Relaxed surfaces of VTcSi4 (Cmmm)

Miller indices refer to the conventional cell with roughly a = 4.5 Å, b = 7.7 Å, c = 4.4 Å. A slab's termination, or an adsorbate's site, needn't be the most stable one. Unless it was free, the lattice is the bulk crystal's, which may come from another functional.

A (001) slab (16 Si, 4 Tc and 4 V atoms), relaxed in r2SCAN with the first 12 atoms held:
24
Lattice="4.4306 0 0 -2.1996 3.846 0 0 0 30.0825" pbc="T T F"
Si 3.359 0.622 11.715
Tc 1.115 1.923 11.715
Si -1.128 3.224 11.715
V 0 0 13.933
Si 2.227 1.278 13.933
Si 0.004 2.568 13.933
Si 3.359 0.622 16.15
Tc 1.115 1.923 16.15
Si -1.128 3.224 16.15
V 0 0 18.368
Si 2.227 1.278 18.368
Si 0.004 2.568 18.368
Si 3.364 0.619 7.241
Si -1.133 3.227 7.241
Tc 1.115 1.923 7.421
V 0 0 9.52
Si 2.227 1.279 9.477
Si 0.004 2.568 9.477
Si 3.357 0.623 20.603
Tc 1.115 1.923 20.573
Si -1.126 3.223 20.603
V 0 0 22.751
Si 2.198 1.295 22.792
Si 0.033 2.551 22.792

A (111) slab (20 Si, 5 Tc and 5 V atoms), relaxed in r2SCAN:
30
Lattice="4.4306 0 0 2.1996 5.8704 0 0 0 28.149" pbc="T T F"
Si 1.162 0.505 7.383
Si 4.543 3.348 7.414
V 2.259 2.529 8.298
Tc 5.537 5.483 8.361
Si 4.431 1.682 9.224
Si 3.281 4.61 9.176
Si 2.214 0.82 10.198
Si 5.556 3.806 10.164
V 0.015 0.002 11.193
Tc 3.315 2.939 11.185
Si 1.078 2.091 12.143
Si 4.434 5.035 12.131
Si 3.36 1.268 13.088
Si 2.208 4.189 13.109
Tc 1.115 0.415 14.074
V 4.431 3.351 14.074
Si 2.223 2.512 15.04
Si 5.501 5.434 15.061
Si 4.427 1.666 16.018
Si 3.353 4.611 16.006
V 2.216 0.829 16.956
Tc 5.546 3.762 16.964
Si 0.017 0.011 17.951
Si 3.306 2.895 17.985
Si 4.43 5.019 18.925
Si 1.149 2.091 18.973
Tc 3.324 1.218 19.788
V 2.172 4.172 19.851
Si 4.318 3.353 20.735
Si 1.069 0.325 20.766

A (131) slab (24 Si, 6 Tc and 6 V atoms), relaxed in r2SCAN:
36
Lattice="6.2689 0 0 1.5608 6.083 0 0 0 24.529" pbc="T T F"
Si 1.503 2.875 7.283
Si 3.946 3.849 7.257
Si 2.268 5.904 7.259
Si 3.201 0.764 7.397
V 6.237 4.861 7.356
Tc 5.44 1.854 7.462
Si 5.5 0.206 9.249
V 1.58 1.224 9.251
Si 3.894 2.263 9.296
Si 6.251 3.253 9.296
Tc 2.348 4.274 9.3
Si 4.694 5.254 9.288
Si 2.374 2.634 11.233
Tc 3.916 0.611 11.292
Si 6.275 1.625 11.268
V 4.699 3.649 11.29
Si 7.026 4.674 11.296
Si 3.128 5.679 11.275
V 6.262 0.005 13.239
Tc 7.045 3.043 13.237
Si 5.496 5.063 13.233
Si 2.318 1.021 13.296
Si 4.686 2.029 13.261
Si 3.125 4.058 13.254
Si 4.71 0.402 15.233
Si 0.799 1.392 15.233
Si 1.559 4.484 15.241
Tc 3.905 5.464 15.229
V 3.112 2.43 15.278
Si 5.461 3.449 15.28
Tc 5.521 1.8 17.067
Si 1.491 2.891 17.132
Si 3.19 0.779 17.246
V 6.285 4.877 17.173
Si 3.985 3.834 17.27
Si 2.307 5.888 17.272
